Relaxed point defects in Y2Br2C (R-3m)

Each is one defect in a periodic cell, named by the atoms that it adds and removes. Nearby atoms may have rearranged, and its site needn't be the most stable one. Unless it was free, the lattice is the bulk crystal's, which may come from another functional.

One interstitial H atom (Br20C10HY20, charge +1), loosely relaxed in r2SCAN+rVV10:
51
Lattice="-9.3746 3.2475 0 -3.7499 -4.33 -9.6973 -5.6248 -5.4125 9.6973" pbc="T T T"
C -3.757 -4.334 -9.666
Y -11.243 -2.164 -8.322
Br -13.142 -3.259 -6.449
Br -9.378 -3.262 -6.415
Br -5.63 -3.222 -6.416
Br -11.272 0.003 -6.424
Br -15.004 -4.341 -3.243
Br -11.249 -4.339 -3.239
Br -7.501 -4.328 -3.235
Br -13.095 -1.065 -3.2
Br -9.402 -1.064 -3.191
Br -5.628 -1.088 -3.233
Y -16.872 -5.407 -1.317
Y -13.131 -5.411 -1.319
Y -9.379 -5.424 -1.322
Y -5.632 -5.429 -1.34
Y -11.254 -2.228 -1.303
Y -7.498 -2.171 -1.33
Y -3.8 -2.143 -1.296
Y -9.324 1.108 -1.296
Y -5.625 1.08 -1.31
C -15.003 -6.501 0.016
C -11.26 -6.489 0.016
C -7.505 -6.496 0.016
C -5.628 -3.262 0.022
C -13.129 -3.24 0.032
C -9.368 -3.242 0.023
C -11.248 -0.009 0.018
C -7.505 -0.01 0.034
C -3.744 0 0.029
H -11.254 0.002 1.141
Y -9.377 -7.556 1.349
Y -13.138 -7.556 1.362
Y -15.015 -4.355 1.352
Y -11.255 -4.337 1.367
Y -7.517 -4.349 1.352
Y -13.227 -1.138 1.363
Y -9.281 -1.144 1.371
Y -5.607 -1.082 1.366
Y -1.872 -0.969 1.364
Br -11.26 -2.154 3.242
Br -3.733 -2.174 3.248
Br -13.127 -5.398 3.279
Br -9.385 -5.414 3.272
Br -5.658 -5.44 3.28
Br -7.467 -2.186 3.291
Br -7.502 -6.53 6.513
Br -13.113 -3.243 6.471
Br -9.38 -3.242 6.471
Br -5.613 -3.248 6.458
Y -7.492 -4.312 8.368

One interstitial H atom (Br20C10HY20, charge -1), relaxed in r2SCAN+rVV10:
51
Lattice="-9.3746 3.2475 0 -3.7499 -4.33 -9.6973 -5.6248 -5.4125 9.6973" pbc="T T T"
H -5.622 -3.247 -8.909
Y -11.228 -2.167 -8.384
Br -13.129 -3.233 -6.458
Br -9.356 -3.25 -6.457
Br -11.253 0 -6.457
Br -5.62 -3.25 -6.28
Br -14.988 -4.325 -3.26
Br -11.241 -4.306 -3.266
Br -9.368 -1.081 -3.258
Br -5.636 -1.086 -3.255
Br -7.497 -4.327 -3.247
Br -13.125 -1.088 -3.248
Y -16.859 -5.433 -1.33
Y -13.104 -5.412 -1.329
Y -9.381 -5.413 -1.33
Y -5.632 -5.419 -1.319
Y -7.508 -2.168 -1.323
Y -3.757 -2.157 -1.328
Y -11.25 -2.143 -1.326
Y -9.361 1.093 -1.329
Y -5.605 1.071 -1.333
C -11.241 -6.357 -0.055
C -3.867 -0.066 -0.06
C -14.975 -6.487 0.007
C -7.496 -6.497 0.002
C -5.633 -3.265 0.006
C -13.131 -3.225 -0.002
C -9.366 -3.229 0.003
C -11.253 0.002 0.005
C -7.507 -0.016 -0.003
Y -13.051 -7.611 1.325
Y -9.436 -7.623 1.326
Y -14.999 -4.34 1.326
Y -11.251 -4.318 1.313
Y -7.503 -4.342 1.324
Y -13.126 -1.075 1.325
Y -9.376 -1.065 1.326
Y -5.635 -1.084 1.315
Y -1.87 -1.002 1.328
Br -13.122 -5.421 3.239
Br -9.381 -5.425 3.236
Br -3.742 -2.153 3.237
Br -5.626 -5.414 3.254
Br -11.249 -2.156 3.251
Br -7.51 -2.172 3.251
Br -13.112 -3.257 6.425
Br -9.348 -3.254 6.45
Br -7.499 -6.479 6.455
Br -5.63 -3.256 6.457
Y -7.494 -4.33 8.41
C -14.873 -2.234 9.643

One interstitial H atom (Br20C10HY20, atomic moments summing to 0.6 μB), relaxed in r2SCAN+rVV10:
51
Lattice="-9.3746 3.2475 0 -3.7499 -4.33 -9.6973 -5.6248 -5.4125 9.6973" pbc="T T T"
Y -11.228 -2.171 -8.361
Br -13.129 -3.236 -6.457
Br -9.358 -3.25 -6.452
Br -11.256 0 -6.456
Br -5.621 -3.248 -6.327
Br -14.991 -4.324 -3.257
Br -11.241 -4.323 -3.252
Br -9.365 -1.087 -3.253
Br -7.494 -4.325 -3.246
Br -13.118 -1.09 -3.249
Br -5.623 -1.078 -3.247
Y -16.858 -5.411 -1.338
Y -13.122 -5.408 -1.337
Y -9.364 -5.407 -1.333
Y -5.625 -5.413 -1.33
Y -11.245 -2.158 -1.33
Y -7.497 -2.166 -1.33
Y -3.748 -2.176 -1.338
Y -9.371 1.073 -1.336
Y -5.625 1.086 -1.336
C -14.984 -6.493 0.004
C -7.502 -6.5 -0.001
C -11.247 -6.41 -0.034
C -5.627 -3.253 0.006
C -13.127 -3.238 0.002
C -9.369 -3.239 0.006
C -11.249 0.009 0.002
C -7.499 -0.004 0.003
C -3.817 -0.043 -0.04
H -11.243 -8.663 0.72
Y -13.079 -7.599 1.332
Y -9.41 -7.603 1.333
Y -14.998 -4.332 1.336
Y -11.25 -4.31 1.335
Y -7.503 -4.336 1.335
Y -13.126 -1.077 1.334
Y -9.375 -1.071 1.334
Y -5.638 -1.089 1.337
Y -1.871 -1.035 1.335
Br -13.122 -5.425 3.241
Br -9.382 -5.427 3.239
Br -3.742 -2.156 3.239
Br -5.625 -5.413 3.253
Br -11.251 -2.153 3.254
Br -7.508 -2.17 3.254
Br -7.496 -6.49 6.448
Br -13.123 -3.249 6.441
Br -9.368 -3.247 6.445
Br -5.62 -3.243 6.45
Y -7.496 -4.328 8.352
C -14.921 -2.208 9.661
